Relaxed structures from a DFT study of these cases:
- HfCl4 adsorbed on a full inhibitor layer of acetic acid (bound by AcOH → C2H3O2* + ½ H2; 7.2 per nm²) on bare Pt(111)
- the reaction [C2H3O2]* + HfCl4 → Cl* + [C2H3O2]HfCl3* at a full inhibitor layer of acetic acid (bound by AcOH → C2H3O2* + ½ H2; 7.2 per nm²) on bare Pt(111)
- the reaction HfCl4 → HfCl3* + Cl* at a full inhibitor layer of acetic acid (bound by AcOH → C2H3O2* + ½ H2; 7.2 per nm²) on bare Pt(111)
- HfCl4 adsorbed on a full inhibitor layer of acetic acid (bound by AcOH → C2H3O2* + ½ H2; 7.2 per nm²), less one molecule per cell, on bare Pt(111)
- the reaction HfCl4 → HfCl3* + Cl* at a full inhibitor layer of acetic acid (bound by AcOH → C2H3O2* + ½ H2; 7.2 per nm²), less one molecule per cell, on bare Pt(111)

They can include metastable forms and reference structures, such as a clean host or a free molecule. Learned potentials proposed many of the starting structures, and made any amorphous part.

A slab (C24H36O24Pt100), relaxed in r2SCAN+rVV10 with the first 50 atoms held:
184
Lattice="13.878 0 0 -6.939 12.0187 0 0 0 25" pbc="T T F"
Pt 0 1.602 6
Pt 2.776 1.602 6
Pt 5.551 1.602 6
Pt 8.327 1.602 6
Pt 11.102 1.602 6
Pt -1.388 4.006 6
Pt 1.388 4.006 6
Pt 4.163 4.006 6
Pt 6.939 4.006 6
Pt 9.715 4.006 6
Pt -2.776 6.41 6
Pt 0 6.41 6
Pt 2.776 6.41 6
Pt 5.551 6.41 6
Pt 8.327 6.41 6
Pt -4.163 8.814 6
Pt -1.388 8.814 6
Pt 1.388 8.814 6
Pt 4.163 8.814 6
Pt 6.939 8.814 6
Pt -5.551 11.217 6
Pt -2.776 11.217 6
Pt 0 11.217 6
Pt 2.776 11.217 6
Pt 5.551 11.217 6
Pt 1.388 0.801 8.266
Pt 4.163 0.801 8.266
Pt 6.939 0.801 8.266
Pt 9.715 0.801 8.266
Pt 12.49 0.801 8.266
Pt 0 3.205 8.266
Pt 2.776 3.205 8.266
Pt 5.551 3.205 8.266
Pt 8.327 3.205 8.266
Pt 11.102 3.205 8.266
Pt -1.388 5.609 8.266
Pt 1.388 5.609 8.266
Pt 4.163 5.609 8.266
Pt 6.939 5.609 8.266
Pt 9.715 5.609 8.266
Pt -2.776 8.012 8.266
Pt 0 8.012 8.266
Pt 2.776 8.012 8.266
Pt 5.551 8.012 8.266
Pt 8.327 8.012 8.266
Pt -4.163 10.416 8.266
Pt -1.388 10.416 8.266
Pt 1.388 10.416 8.266
Pt 4.163 10.416 8.266
Pt 6.939 10.416 8.266
Pt -0.01 0.021 10.549
Pt 2.814 0.004 10.525
Pt 11.113 0.032 10.519
Pt -1.362 2.404 10.511
Pt 1.427 2.388 10.52
Pt 4.178 2.442 10.526
Pt 6.941 2.394 10.549
Pt 9.704 2.408 10.542
Pt 5.569 4.795 10.531
Pt 8.329 4.83 10.514
Pt 11.097 4.797 10.541
Pt -4.147 7.196 10.519
Pt -1.394 7.234 10.515
Pt 1.351 7.193 10.518
Pt 4.143 7.179 10.493
Pt 6.911 7.193 10.513
Pt -5.546 9.613 10.47
Pt -2.796 9.608 10.517
Pt 2.762 9.614 10.494
Pt 5.551 9.641 10.453
Pt -1.366 12.016 10.537
Pt 1.422 12.004 10.524
Pt -0.023 4.792 10.56
Pt 2.744 4.811 10.579
Pt 0.005 9.621 10.561
Pt 4.2 8.805 12.69
Pt 6.91 8.85 12.715
Pt 0.07 1.582 12.831
Pt 2.824 1.586 12.804
Pt 5.552 1.627 12.805
Pt 8.334 1.571 12.807
Pt 11.131 1.587 12.783
Pt -1.436 3.961 12.815
Pt 1.381 4.004 12.834
Pt 6.932 4.03 12.807
Pt 9.654 4.014 12.795
Pt 4.16 4.074 12.822
Pt -2.803 6.427 12.802
Pt -0.069 6.397 12.807
Pt 2.719 6.451 12.818
Pt 5.54 6.46 12.812
Pt 8.3 6.469 12.795
Pt -4.215 8.832 12.79
Pt 1.414 8.833 12.798
Pt -1.384 8.852 12.804
Pt -5.54 11.2 12.758
Pt -2.781 11.192 12.806
Pt 0.046 11.234 12.815
Pt 2.876 11.192 12.799
Pt 5.621 11.209 12.814
O 11.169 1.751 14.823
O 8.288 1.348 14.866
O 3.089 1.554 14.878
O 5.352 1.617 14.875
O 0.286 1.754 14.898
O -1.658 3.754 14.886
O 1.292 3.791 14.882
O 7.167 4.033 14.882
O 9.428 4.078 14.857
O 4.273 4.32 14.887
O 5.38 6.305 14.889
O -2.586 6.418 14.878
O -0.318 6.364 14.872
O 2.587 6.698 14.898
O 8.294 6.74 14.874
O -4.492 8.723 14.887
O 1.495 8.681 14.858
O -1.502 9.035 14.873
O -2.681 10.968 14.887
O 3.163 11.047 14.87
O 5.43 11.02 14.867
O 0.241 11.391 14.876
C 7.775 0.341 15.435
C 4.221 1.563 15.434
C 0.832 2.755 15.446
C 11.627 2.768 15.422
C 8.302 4.089 15.431
C 4.804 5.326 15.439
C -1.452 6.377 15.43
C 2.018 7.689 15.436
C 8.766 7.768 15.433
C -2.106 9.99 15.437
C 4.297 10.971 15.433
C 7.878 0.308 16.925
C 4.22 1.528 16.934
C 0.925 2.744 16.943
C 11.47 2.76 16.897
C 8.327 4.172 16.928
C 4.729 5.345 16.939
C -1.423 6.36 16.93
C 1.985 7.702 16.937
C 8.553 7.863 16.918
C -2.15 9.93 16.936
C 4.319 10.791 16.915
H 10.481 2.398 17.169
H 1.92 3.074 17.236
H 3.69 5.207 17.239
H 7.595 7.416 17.177
H 8.593 8.9 17.243
H -2.731 9.054 17.226
H 5.052 10.025 17.171
H 8.896 0.519 17.26
H 3.325 1.03 17.298
H 5.115 1.032 17.3
H 7.242 1.093 17.339
H 0.698 1.761 17.348
H 4.222 2.556 17.299
H 8.261 3.165 17.346
H 0.204 3.457 17.343
H 11.648 3.746 17.317
H 5.311 4.51 17.332
H 9.262 4.615 17.262
H 7.481 4.758 17.279
H -0.733 5.588 17.266
H -2.416 6.182 17.337
H 5.115 6.281 17.336
H 1.642 6.732 17.297
H -1.048 7.323 17.279
H 2.995 7.87 17.313
H 1.335 8.498 17.294
H -1.138 9.812 17.323
H 3.333 10.53 17.291
H 0.617 11.362 17.31
H 12.154 2.038 17.354
H 9.338 7.297 17.425
H -2.612 10.82 17.351
H 4.641 11.716 17.41
O 12.263 0.838 19.119
O 10.047 1.061 19.074
C 11.151 1.037 19.678
C 11.154 1.244 21.184
H 10.178 1.568 21.541
H 11.92 1.971 21.461
H 11.416 0.302 21.669

A slab (C24Cl4H36HfO24Pt100), relaxed in r2SCAN+rVV10 with the first 50 atoms held:
189
Lattice="13.878 0 0 -6.939 12.0187 0 0 0 30" pbc="T T F"
Pt 0 1.602 6
Pt 2.776 1.602 6
Pt 5.551 1.602 6
Pt 8.327 1.602 6
Pt 11.102 1.602 6
Pt -1.388 4.006 6
Pt 1.388 4.006 6
Pt 4.163 4.006 6
Pt 6.939 4.006 6
Pt 9.715 4.006 6
Pt -2.776 6.41 6
Pt 0 6.41 6
Pt 2.776 6.41 6
Pt 5.551 6.41 6
Pt 8.327 6.41 6
Pt -4.163 8.814 6
Pt -1.388 8.814 6
Pt 1.388 8.814 6
Pt 4.163 8.814 6
Pt 6.939 8.814 6
Pt -5.551 11.217 6
Pt -2.776 11.217 6
Pt 0 11.217 6
Pt 2.776 11.217 6
Pt 5.551 11.217 6
Pt 1.388 0.801 8.266
Pt 4.163 0.801 8.266
Pt 6.939 0.801 8.266
Pt 9.715 0.801 8.266
Pt 12.49 0.801 8.266
Pt 0 3.205 8.266
Pt 2.776 3.205 8.266
Pt 5.551 3.205 8.266
Pt 8.327 3.205 8.266
Pt 11.102 3.205 8.266
Pt -1.388 5.609 8.266
Pt 1.388 5.609 8.266
Pt 4.163 5.609 8.266
Pt 6.939 5.609 8.266
Pt 9.715 5.609 8.266
Pt -2.776 8.012 8.266
Pt 0 8.012 8.266
Pt 2.776 8.012 8.266
Pt 5.551 8.012 8.266
Pt 8.327 8.012 8.266
Pt -4.163 10.416 8.266
Pt -1.388 10.416 8.266
Pt 1.388 10.416 8.266
Pt 4.163 10.416 8.266
Pt 6.939 10.416 8.266
Pt 5.541 9.625 10.438
Pt 0.028 0.034 10.488
Pt -1.37 2.399 10.51
Pt 1.434 2.407 10.517
Pt 4.179 2.436 10.516
Pt 6.937 2.392 10.547
Pt 9.701 2.395 10.544
Pt 5.567 4.792 10.527
Pt 8.324 4.831 10.516
Pt 11.088 4.789 10.541
Pt -4.151 7.195 10.508
Pt -1.397 7.235 10.516
Pt 1.342 7.194 10.525
Pt 4.13 7.169 10.497
Pt 6.904 7.202 10.518
Pt -5.545 9.618 10.467
Pt -2.79 9.608 10.519
Pt 2.748 9.614 10.495
Pt -1.38 12.016 10.539
Pt 1.414 12.006 10.525
Pt 11.126 0.003 10.553
Pt -0.035 4.795 10.56
Pt 2.741 4.812 10.575
Pt 0.004 9.627 10.578
Pt -4.141 12.014 10.564
Pt 4.173 8.8 12.679
Pt 6.9 8.788 12.673
Pt -5.459 11.282 12.738
Pt 5.557 11.256 12.73
Pt 0.036 1.646 12.784
Pt 5.55 1.631 12.814
Pt 8.318 1.559 12.809
Pt 11.086 1.593 12.797
Pt 2.838 1.651 12.803
Pt -1.473 3.965 12.837
Pt 1.354 4.031 12.829
Pt 6.917 4.02 12.809
Pt 9.634 3.994 12.806
Pt 4.142 4.086 12.825
Pt -2.821 6.41 12.792
Pt -0.101 6.394 12.821
Pt 2.691 6.449 12.828
Pt 5.507 6.427 12.812
Pt 8.3 6.433 12.793
Pt -4.193 8.822 12.762
Pt -1.391 8.838 12.819
Pt 1.391 8.811 12.827
Pt -2.72 11.203 12.824
Pt 0.059 11.212 12.839
Pt 2.848 11.161 12.848
Cl 7.063 10.711 14.631
O 11.15 1.692 14.832
O -4.46 8.709 14.847
H 4.54 8.938 14.767
O 8.229 1.403 14.859
O 3.061 1.568 14.866
O 5.322 1.634 14.893
O 0.275 1.781 14.869
O -1.705 3.709 14.947
O 1.271 3.822 14.875
O 7.142 4.053 14.883
O 9.405 4.079 14.874
O 4.255 4.313 14.895
O -0.386 6.33 14.896
O 5.35 6.302 14.889
O -2.651 6.398 14.862
O 2.512 6.623 14.908
O 8.255 6.768 14.866
O 1.448 8.618 14.901
O -1.519 9.021 14.89
O -2.682 10.964 14.896
O 0.191 11.441 14.913
O 3.009 11.125 15.026
C 7.684 0.424 15.448
C 4.186 1.566 15.439
C 11.605 2.697 15.45
C 0.817 2.778 15.426
C 8.275 4.12 15.435
C 4.779 5.322 15.448
C -1.528 6.341 15.435
C 8.743 7.801 15.407
C 1.9 7.579 15.464
C -2.125 9.976 15.452
C 4.434 9.297 15.801
C 3.507 10.451 15.939
H 5.414 9.611 16.165
H 4.115 8.479 16.441
C 7.686 0.504 16.942
C 4.156 1.491 16.937
C 11.447 2.61 16.936
C 0.915 2.756 16.923
C 8.275 4.276 16.928
C 4.715 5.344 16.947
C -1.552 6.287 16.935
C 1.713 7.476 16.949
C 8.471 7.97 16.876
C -2.192 9.909 16.949
H 7.442 7.68 17.091
H 6.969 1.273 17.235
H 10.423 2.318 17.163
H 1.894 3.126 17.221
H 7.609 5.095 17.195
H 1.211 6.532 17.157
H -2.661 8.968 17.234
H 8.636 9.001 17.18
O 3.226 10.762 17.164
H 8.672 0.803 17.29
H 4.971 0.867 17.294
H 3.202 1.095 17.275
H 0.735 1.755 17.31
H 12.089 1.812 17.316
H 4.291 2.497 17.339
H 0.165 3.435 17.329
H 9.28 4.478 17.289
H 5.362 4.555 17.333
H 3.693 5.133 17.261
H -0.894 5.49 17.276
H -2.566 6.117 17.292
H 5.038 6.303 17.345
H -1.172 7.228 17.333
H 1.133 8.315 17.328
H 7.903 3.36 17.39
H 11.687 3.552 17.422
H 9.132 7.311 17.444
H -1.179 9.921 17.357
H -2.77 10.735 17.352
H 0.484 11.572 17.397
H 2.674 7.456 17.465
Cl 6.036 11.422 18.353
Hf 3.834 10.668 19.089
Cl 4.596 8.432 19.424
O 10.298 0.785 19.465
Cl 1.554 10.164 19.722
C 10.689 0.661 20.669
O 4.203 11.546 21.038
H 10.581 2.742 21.113
C 10.59 1.788 21.635
H 9.647 1.681 22.177
H 11.399 1.738 22.359

A slab (C24H36O24Pt100), relaxed in r2SCAN+rVV10 with the first 50 atoms held:
184
Lattice="13.878 0 0 -6.939 12.0187 0 0 0 25" pbc="T T F"
Pt 0 1.602 6
Pt 2.776 1.602 6
Pt 5.551 1.602 6
Pt 8.327 1.602 6
Pt 11.102 1.602 6
Pt -1.388 4.006 6
Pt 1.388 4.006 6
Pt 4.163 4.006 6
Pt 6.939 4.006 6
Pt 9.715 4.006 6
Pt -2.776 6.41 6
Pt 0 6.41 6
Pt 2.776 6.41 6
Pt 5.551 6.41 6
Pt 8.327 6.41 6
Pt -4.163 8.814 6
Pt -1.388 8.814 6
Pt 1.388 8.814 6
Pt 4.163 8.814 6
Pt 6.939 8.814 6
Pt -5.551 11.217 6
Pt -2.776 11.217 6
Pt 0 11.217 6
Pt 2.776 11.217 6
Pt 5.551 11.217 6
Pt 1.388 0.801 8.266
Pt 4.163 0.801 8.266
Pt 6.939 0.801 8.266
Pt 9.715 0.801 8.266
Pt 12.49 0.801 8.266
Pt 0 3.205 8.266
Pt 2.776 3.205 8.266
Pt 5.551 3.205 8.266
Pt 8.327 3.205 8.266
Pt 11.102 3.205 8.266
Pt -1.388 5.609 8.266
Pt 1.388 5.609 8.266
Pt 4.163 5.609 8.266
Pt 6.939 5.609 8.266
Pt 9.715 5.609 8.266
Pt -2.776 8.012 8.266
Pt 0 8.012 8.266
Pt 2.776 8.012 8.266
Pt 5.551 8.012 8.266
Pt 8.327 8.012 8.266
Pt -4.163 10.416 8.266
Pt -1.388 10.416 8.266
Pt 1.388 10.416 8.266
Pt 4.163 10.416 8.266
Pt 6.939 10.416 8.266
Pt 5.551 9.623 10.438
Pt 0.026 0.032 10.492
Pt 2.829 0.008 10.532
Pt 11.101 0.017 10.529
Pt -1.366 2.392 10.514
Pt 1.434 2.396 10.523
Pt 4.183 2.446 10.527
Pt 6.945 2.392 10.547
Pt 5.57 4.796 10.525
Pt 8.337 4.827 10.516
Pt -4.139 7.192 10.52
Pt -1.39 7.233 10.514
Pt 1.353 7.196 10.521
Pt 4.141 7.179 10.5
Pt 6.915 7.186 10.513
Pt -5.541 9.61 10.466
Pt -2.792 9.605 10.519
Pt 2.766 9.618 10.517
Pt -1.365 12.014 10.538
Pt 1.418 12.004 10.53
Pt 9.705 2.399 10.556
Pt -0.027 4.786 10.56
Pt 2.742 4.815 10.582
Pt 11.1 4.787 10.55
Pt 0.01 9.622 10.563
Pt 4.226 8.806 12.718
Pt 6.923 8.849 12.713
Pt -5.543 11.197 12.747
Pt 5.651 11.193 12.735
Pt 8.355 1.545 12.818
Pt 0.071 1.574 12.819
Pt 2.83 1.581 12.809
Pt 5.555 1.616 12.798
Pt 11.149 1.556 12.802
Pt -1.442 3.94 12.836
Pt 1.385 3.998 12.831
Pt 6.942 4.019 12.791
Pt 9.657 3.991 12.81
Pt 4.164 4.079 12.82
Pt -2.79 6.411 12.801
Pt -0.065 6.388 12.798
Pt 2.724 6.46 12.826
Pt 5.553 6.456 12.808
Pt 8.315 6.466 12.792
Pt -4.204 8.825 12.789
Pt -1.377 8.849 12.802
Pt 1.433 8.835 12.807
Pt -2.782 11.184 12.815
Pt 0.065 11.22 12.81
Pt 2.949 11.167 12.874
O 11.17 1.695 14.844
O 7.15 4.049 14.848
O -0.306 6.331 14.843
O 8.234 1.355 14.873
O 3.09 1.568 14.882
O 5.351 1.642 14.864
O 0.292 1.742 14.907
O -1.684 3.709 14.937
O 1.285 3.787 14.873
O 9.411 4.07 14.869
O 4.274 4.339 14.884
O 5.388 6.319 14.875
O -2.572 6.399 14.855
O 2.587 6.7 14.898
O 8.305 6.742 14.851
O -4.484 8.725 14.859
O 1.451 8.656 14.853
O -1.503 9.022 14.855
O -2.681 10.956 14.884
O 2.952 11.05 14.922
O 0.161 11.412 14.857
H 5.629 11.477 14.934
H 5.529 9.706 15.201
C 7.677 0.363 15.431
C 4.226 1.605 15.433
C 0.831 2.753 15.443
C 8.275 4.121 15.423
C 4.806 5.347 15.434
C -1.438 6.343 15.416
C 1.985 7.674 15.44
C 8.773 7.774 15.42
C -2.097 9.977 15.437
C 11.602 2.718 15.452
C 5.282 10.687 15.624
C 3.805 10.775 15.872
H 5.818 10.8 16.566
C 7.726 0.309 16.92
C 4.232 1.641 16.931
C 11.388 2.685 16.936
C 0.917 2.768 16.941
C 8.242 4.296 16.907
C 4.733 5.383 16.932
C -1.412 6.301 16.904
C 1.93 7.685 16.937
C 8.554 7.876 16.892
C -2.103 9.924 16.929
O 3.379 10.58 17.008
H 10.374 2.337 17.126
H 7.587 5.136 17.136
H 7.515 7.623 17.11
H 4.038 2.669 17.24
H 1.849 3.239 17.245
H 3.7 5.217 17.237
H -0.621 5.626 17.23
H -5.093 8.877 17.246
H 1.65 11.703 17.184
H 3.438 1.009 17.324
H 5.2 1.337 17.319
H 7.856 1.303 17.34
H 0.841 1.76 17.342
H 0.095 3.373 17.326
H 9.222 4.506 17.323
H 5.349 4.579 17.335
H -2.377 6.013 17.323
H 5.087 6.338 17.313
H 1.701 6.685 17.3
H -1.182 7.298 17.281
H 2.903 7.998 17.32
H 1.19 8.404 17.278
H -2.675 9.062 17.286
H -1.081 9.787 17.283
H -2.53 10.83 17.35
H -0.11 11.854 17.311
H 12.067 1.949 17.371
H 7.814 3.404 17.368
H 11.543 3.66 17.392
H 9.197 7.161 17.421
O 10.109 5.81 18.942
O -2.979 7.869 19.18
C -3.341 6.763 19.652
C -3.258 6.57 21.155
H 10.324 5.563 21.442
H -2.24 6.769 21.495
H -3.907 7.297 21.647

A slab (C22Cl4H33HfO22Pt100), relaxed in r2SCAN+rVV10 with the first 50 atoms held:
182
Lattice="13.878 0 0 -6.939 12.0187 0 0 0 30" pbc="T T F"
Pt 0 1.602 6
Pt 2.776 1.602 6
Pt 5.551 1.602 6
Pt 8.327 1.602 6
Pt 11.102 1.602 6
Pt -1.388 4.006 6
Pt 1.388 4.006 6
Pt 4.163 4.006 6
Pt 6.939 4.006 6
Pt 9.715 4.006 6
Pt -2.776 6.41 6
Pt 0 6.41 6
Pt 2.776 6.41 6
Pt 5.551 6.41 6
Pt 8.327 6.41 6
Pt -4.163 8.814 6
Pt -1.388 8.814 6
Pt 1.388 8.814 6
Pt 4.163 8.814 6
Pt 6.939 8.814 6
Pt -5.551 11.217 6
Pt -2.776 11.217 6
Pt 0 11.217 6
Pt 2.776 11.217 6
Pt 5.551 11.217 6
Pt 1.388 0.801 8.266
Pt 4.163 0.801 8.266
Pt 6.939 0.801 8.266
Pt 9.715 0.801 8.266
Pt 12.49 0.801 8.266
Pt 0 3.205 8.266
Pt 2.776 3.205 8.266
Pt 5.551 3.205 8.266
Pt 8.327 3.205 8.266
Pt 11.102 3.205 8.266
Pt -1.388 5.609 8.266
Pt 1.388 5.609 8.266
Pt 4.163 5.609 8.266
Pt 6.939 5.609 8.266
Pt 9.715 5.609 8.266
Pt -2.776 8.012 8.266
Pt 0 8.012 8.266
Pt 2.776 8.012 8.266
Pt 5.551 8.012 8.266
Pt 8.327 8.012 8.266
Pt -4.163 10.416 8.266
Pt -1.388 10.416 8.266
Pt 1.388 10.416 8.266
Pt 4.163 10.416 8.266
Pt 6.939 10.416 8.266
Pt 0.003 -0.001 10.464
Pt 1.403 2.433 10.471
Pt 4.176 2.405 10.522
Pt 6.92 2.39 10.547
Pt 9.681 2.388 10.543
Pt 12.465 2.406 10.472
Pt 8.283 4.813 10.526
Pt 11.059 4.78 10.549
Pt -1.424 7.22 10.506
Pt 1.325 7.181 10.519
Pt 6.887 7.191 10.511
Pt 9.698 7.171 10.499
Pt -2.787 9.624 10.462
Pt -0.011 9.624 10.528
Pt 2.762 9.58 10.497
Pt 8.282 9.619 10.485
Pt -4.158 12.004 10.531
Pt 1.416 11.99 10.51
Pt 4.186 12.01 10.531
Pt -0.046 4.788 10.573
Pt 2.733 4.833 10.575
Pt 5.529 4.801 10.566
Pt 4.122 7.196 10.581
Pt 5.535 9.588 10.556
Pt -1.384 12.016 10.559
Pt -0.021 1.604 12.688
Pt -4.228 8.801 12.654
Pt 1.33 8.808 12.734
Pt 8.237 1.546 12.778
Pt 2.685 1.624 12.781
Pt 11.07 1.555 12.789
Pt -1.524 3.924 12.811
Pt 4.015 3.969 12.841
Pt 6.805 3.986 12.843
Pt 9.558 3.967 12.802
Pt -2.894 6.396 12.798
Pt -0.172 6.358 12.808
Pt 8.219 6.403 12.788
Pt -1.459 8.831 12.753
Pt 4.131 8.761 12.83
Pt 6.887 8.762 12.794
Pt -5.561 11.238 12.779
Pt -2.857 11.2 12.817
Pt -0.04 11.229 12.81
Pt 2.818 11.17 12.766
Pt 5.613 11.212 12.792
Pt 5.388 1.624 12.861
Pt 1.285 3.957 12.89
Pt 5.36 6.311 12.888
Pt 2.594 6.369 12.882
O 8.302 1.302 14.819
O 1.274 8.724 14.755
O -1.611 8.945 14.822
O 3.082 11.048 14.832
O -5.677 11.316 14.846
O 5.54 1.312 14.918
O 11.212 1.651 14.856
O -1.682 3.685 14.881
O 7.078 3.967 14.912
O 9.347 3.986 14.861
O -2.712 6.347 14.864
O -0.446 6.346 14.873
O 8.288 6.688 14.864
O 7.188 8.665 14.87
O 4.166 9.065 14.905
O -2.874 10.821 14.897
O 0.302 11.317 14.886
O 5.939 11.329 14.881
O 5.401 6.44 14.96
O 2.371 6.755 14.959
C 7.85 0.274 15.402
C 11.727 2.65 15.43
Cl 1.158 3.757 15.353
C 8.224 3.978 15.441
C -1.581 6.288 15.424
C 7.832 7.727 15.415
C 1.76 7.758 15.412
C -2.336 9.8 15.403
C 3.699 10.119 15.42
C 7.079 11.306 15.426
C 4.699 1.405 15.837
O 3.667 2.141 15.764
O 4.093 4.819 15.799
C 4.788 5.872 15.9
C 8.095 0.265 16.883
C 11.825 2.593 16.926
C 8.28 3.977 16.94
C -1.575 6.129 16.916
C 1.559 7.876 16.887
C 8.128 7.896 16.879
H -2.959 8.49 16.935
C -2.588 9.511 16.859
C 3.87 10.295 16.903
C 7.109 11.257 16.923
H -1.375 11.778 16.863
H 9.154 0.454 17.046
H 8.691 8.82 17.006
C 4.93 0.608 17.08
Hf 2.929 3.564 17.086
H 5.112 7.604 17.062
H 1.039 8.805 17.11
H 4.271 11.29 17.083
H -0.997 2.615 17.213
H -0.874 5.34 17.186
C 4.965 6.541 17.234
H 0.981 7.022 17.224
H 6.634 10.332 17.245
H 13.49 0.078 17.335
H 7.531 1.073 17.345
H 11.355 1.689 17.307
H 8.76 3.054 17.266
H 8.906 4.807 17.269
H -2.576 5.901 17.275
H 8.703 7.055 17.257
H 4.539 9.544 17.309
H -3.303 10.207 17.285
H -5.747 11.309 17.284
H 0.863 11.335 17.327
H 11.345 3.471 17.357
H 7.284 4.044 17.372
H -1.225 7.052 17.378
H 2.512 7.833 17.41
H 7.204 7.999 17.443
H -1.649 9.562 17.413
H 2.904 10.218 17.397
H 3.963 0.305 17.476
H 5.848 6.122 17.719
H 5.392 1.241 17.836
H 4.118 6.354 17.89
Cl 1.81 1.778 18.257
Cl 4.868 3.546 18.534
Cl 1.789 5.116 18.524

A slab (C22Cl4H33HfO22Pt100), relaxed in r2SCAN+rVV10 with the first 50 atoms held:
182
Lattice="13.878 0 0 -6.939 12.0187 0 0 0 30" pbc="T T F"
Pt 0 1.602 6
Pt 2.776 1.602 6
Pt 5.551 1.602 6
Pt 8.327 1.602 6
Pt 11.102 1.602 6
Pt -1.388 4.006 6
Pt 1.388 4.006 6
Pt 4.163 4.006 6
Pt 6.939 4.006 6
Pt 9.715 4.006 6
Pt -2.776 6.41 6
Pt 0 6.41 6
Pt 2.776 6.41 6
Pt 5.551 6.41 6
Pt 8.327 6.41 6
Pt -4.163 8.814 6
Pt -1.388 8.814 6
Pt 1.388 8.814 6
Pt 4.163 8.814 6
Pt 6.939 8.814 6
Pt -5.551 11.217 6
Pt -2.776 11.217 6
Pt 0 11.217 6
Pt 2.776 11.217 6
Pt 5.551 11.217 6
Pt 1.388 0.801 8.266
Pt 4.163 0.801 8.266
Pt 6.939 0.801 8.266
Pt 9.715 0.801 8.266
Pt 12.49 0.801 8.266
Pt 0 3.205 8.266
Pt 2.776 3.205 8.266
Pt 5.551 3.205 8.266
Pt 8.327 3.205 8.266
Pt 11.102 3.205 8.266
Pt -1.388 5.609 8.266
Pt 1.388 5.609 8.266
Pt 4.163 5.609 8.266
Pt 6.939 5.609 8.266
Pt 9.715 5.609 8.266
Pt -2.776 8.012 8.266
Pt 0 8.012 8.266
Pt 2.776 8.012 8.266
Pt 5.551 8.012 8.266
Pt 8.327 8.012 8.266
Pt -4.163 10.416 8.266
Pt -1.388 10.416 8.266
Pt 1.388 10.416 8.266
Pt 4.163 10.416 8.266
Pt 6.939 10.416 8.266
Pt 1.401 2.433 10.475
Pt 4.172 2.4 10.519
Pt 6.915 2.387 10.546
Pt 9.679 2.383 10.542
Pt 12.465 2.405 10.473
Pt 8.282 4.81 10.524
Pt 11.057 4.776 10.55
Pt -1.424 7.217 10.507
Pt 1.326 7.18 10.521
Pt 6.89 7.191 10.51
Pt 9.699 7.168 10.498
Pt -2.786 9.62 10.463
Pt -0.012 9.621 10.53
Pt 2.763 9.578 10.497
Pt 8.283 9.617 10.486
Pt -6.938 12.015 10.463
Pt -4.162 12 10.53
Pt 1.414 11.986 10.509
Pt 4.184 12.006 10.53
Pt -0.047 4.789 10.573
Pt 2.734 4.835 10.575
Pt 5.529 4.801 10.566
Pt 4.124 7.196 10.583
Pt 5.537 9.584 10.56
Pt -1.388 12.011 10.56
Pt -0.026 1.591 12.688
Pt -4.231 8.796 12.653
Pt 1.323 8.796 12.735
Pt 8.234 1.54 12.775
Pt 11.065 1.545 12.789
Pt 2.68 1.613 12.785
Pt -1.53 3.916 12.812
Pt 4.007 3.959 12.838
Pt 6.8 3.978 12.842
Pt 9.553 3.961 12.806
Pt -0.177 6.349 12.812
Pt -2.898 6.389 12.797
Pt 8.211 6.394 12.784
Pt 4.124 8.749 12.835
Pt -1.464 8.827 12.757
Pt 6.881 8.751 12.8
Pt -5.566 11.228 12.782
Pt -2.858 11.197 12.818
Pt -0.043 11.224 12.815
Pt 2.809 11.16 12.766
Pt 5.607 11.199 12.793
Pt 5.383 1.619 12.861
Pt 1.278 3.942 12.891
Pt 5.35 6.299 12.893
Pt 2.587 6.356 12.889
O 8.298 1.303 14.815
O 1.263 8.721 14.755
O -1.626 8.944 14.827
O 3.073 11.042 14.832
O 5.535 1.315 14.918
O 11.205 1.646 14.858
O -1.69 3.681 14.882
O 7.063 3.956 14.906
O 9.333 3.973 14.868
O -2.723 6.342 14.863
O -0.457 6.346 14.877
O 8.291 6.672 14.855
O 7.203 8.655 14.877
O 4.155 9.058 14.906
O -2.879 10.827 14.899
O -5.689 11.311 14.851
O 0.297 11.319 14.895
O 5.927 11.321 14.881
O 5.395 6.44 14.964
O 2.361 6.754 14.967
C 7.847 0.279 15.405
C 11.721 2.644 15.432
Cl 1.149 3.767 15.356
C 8.207 3.959 15.442
C -1.593 6.285 15.425
C 7.86 7.719 15.411
C 1.748 7.756 15.416
C -2.343 9.806 15.407
C 3.686 10.112 15.422
C 7.066 11.294 15.428
C 4.697 1.412 15.84
O 3.664 2.146 15.767
O 4.089 4.822 15.813
C 4.787 5.873 15.908
C 8.099 0.283 16.884
C 11.827 2.586 16.927
C 8.244 3.963 16.942
C -1.59 6.127 16.917
C 1.539 7.878 16.89
C 8.195 7.884 16.868
C -2.589 9.529 16.866
C 3.85 10.284 16.905
C 7.091 11.232 16.925
H -1.374 11.788 16.866
H 9.164 0.45 17.036
H -2.966 8.512 16.953
H 8.589 8.886 17.026
C 4.941 0.624 17.086
Hf 2.916 3.566 17.089
H 5.179 7.593 17.077
H 1.03 8.815 17.109
H 4.262 11.274 17.089
H -0.993 2.583 17.205
H -0.879 5.347 17.19
C 4.972 6.539 17.242
H 0.945 7.033 17.222
H 8.928 7.141 17.171
H 6.628 10.297 17.235
H 13.458 0.04 17.345
H 7.561 1.113 17.338
H 11.338 1.693 17.312
H 8.922 3.182 17.285
H 8.647 4.922 17.271
H -2.59 5.882 17.272
H 4.507 9.523 17.314
H -3.3 10.232 17.289
H -5.767 11.296 17.29
H 0.849 11.368 17.347
H 11.374 3.476 17.36
H 7.25 3.817 17.359
H -1.257 7.055 17.381
H 2.487 7.82 17.42
H -1.647 9.581 17.414
H 2.88 10.218 17.393
H 3.981 0.333 17.504
H 7.299 7.781 17.476
H 5.817 6.067 17.747
H 5.424 1.261 17.826
H 4.103 6.394 17.881
Cl 1.787 1.775 18.245
Cl 1.777 5.123 18.524
Cl 4.84 3.542 18.559
